Relaxed crystal structures

Nb3SnP2 (P-6m2), relaxed in r2SCAN:
{"group": "P-6m2", "cell": {"a": 3.293, "c": 11.137}, "sites": [["Nb", "1a", 0, 0, 0], ["Nb", "2g", 0, 0, 0.2981], ["P", "2h", "1/3", "2/3", 0.1525], ["Sn", "1d", "1/3", "2/3", 0.5]]}

Nb6SnC2P3 (P-6m2), relaxed in r2SCAN:
{"group": "P-6m2", "cell": {"a": 3.309, "c": 19.245}, "sites": [["Nb", "2g", 0, 0, 0.0871], ["Nb", "2g", 0, 0, 0.2626], ["Nb", "2h", "1/3", "2/3", 0.3803], ["P", "1c", "1/3", "2/3", 0], ["P", "2h", "1/3", "2/3", 0.1714], ["C", "2i", "2/3", "1/3", 0.3236], ["Sn", "1b", 0, 0, 0.5]]}

Ta2Nb2P3S (P-6m2), relaxed in r2SCAN:
{"group": "P-6m2", "cell": {"a": 3.324, "c": 13.193}, "sites": [["Nb", "2g", 0, 0, 0.1257], ["Ta", "2g", 0, 0, 0.3743], ["P", "1c", "1/3", "2/3", 0], ["P", "2h", "1/3", "2/3", 0.2516], ["S", "1d", "1/3", "2/3", 0.5]]}

HfTaNb2P3S (P3m1), relaxed in r2SCAN:
{"group": "P3m1", "cell": {"a": 3.35, "c": 13.404}, "sites": [["Nb", "1a", 0, 0, 0.1241], ["Hf", "1a", 0, 0, 0.3755], ["Ta", "1a", 0, 0, 0.6326], ["Nb", "1a", 0, 0, 0.877], ["P", "1b", "1/3", "2/3", -0.0009], ["P", "1b", "1/3", "2/3", 0.2446], ["S", "1b", "1/3", "2/3", 0.5088], ["P", "1b", "1/3", "2/3", 0.7522]]}

Ta2Nb4SnC2P3 (P-6m2), relaxed in r2SCAN:
{"group": "P-6m2", "cell": {"a": 3.309, "c": 19.149}, "sites": [["Nb", "2g", 0, 0, 0.0877], ["Nb", "2g", 0, 0, 0.2641], ["Ta", "2h", "1/3", "2/3", 0.3815], ["P", "1c", "1/3", "2/3", 0], ["P", "2h", "1/3", "2/3", 0.1723], ["C", "2i", "2/3", "1/3", 0.3261], ["Sn", "1b", 0, 0, 0.5]]}

Hf2Nb4SnC2P3 (P-6m2), relaxed in r2SCAN:
{"group": "P-6m2", "cell": {"a": 3.322, "c": 19.63}, "sites": [["Nb", "2g", 0, 0, 0.0853], ["Nb", "2g", 0, 0, 0.2563], ["Hf", "2h", "1/3", "2/3", 0.3776], ["P", "1c", "1/3", "2/3", 0], ["P", "2h", "1/3", "2/3", 0.1679], ["C", "2i", "2/3", "1/3", 0.3177], ["Sn", "1b", 0, 0, 0.5]]}

Ta2Nb10SnC4P7 (P-6m2), relaxed in r2SCAN:
{"group": "P-6m2", "cell": {"a": 3.314, "c": 37.293}, "sites": [["P", "1c", "1/3", "2/3", 0], ["Nb", "2g", 0, 0, 0.0449], ["P", "2h", "1/3", "2/3", 0.0882], ["Nb", "2g", 0, 0, 0.1355], ["C", "2i", "2/3", "1/3", 0.1662], ["Nb", "2h", "1/3", "2/3", 0.1968], ["P", "2g", 0, 0, 0.2441], ["Nb", "2h", "1/3", "2/3", 0.2876], ["P", "2g", 0, 0, 0.3316], ["Ta", "2h", "1/3", "2/3", 0.378], ["C", "2i", "2/3", "1/3", 0.4085], ["Nb", "2g", 0, 0, 0.4384], ["Sn", "1d", "1/3", "2/3", 0.5]]}

Ta2Nb10SnC4P7 (P-6m2), relaxed in r2SCAN:
{"group": "P-6m2", "cell": {"a": 3.277, "c": 37.923}, "sites": [["P", "1c", "1/3", "2/3", 0], ["Nb", "2g", 0, 0, 0.0444], ["P", "2h", "1/3", "2/3", 0.0888], ["Nb", "2g", 0, 0, 0.1333], ["P", "2h", "1/3", "2/3", 0.1774], ["Nb", "2g", 0, 0, 0.2223], ["P", "2h", "1/3", "2/3", 0.2651], ["Nb", "2g", 0, 0, 0.312], ["C", "2i", "2/3", "1/3", 0.3429], ["Ta", "2h", "1/3", "2/3", 0.3753], ["C", "2g", 0, 0, 0.4097], ["Nb", "2i", "2/3", "1/3", 0.4391], ["Sn", "1d", "1/3", "2/3", 0.5]]}
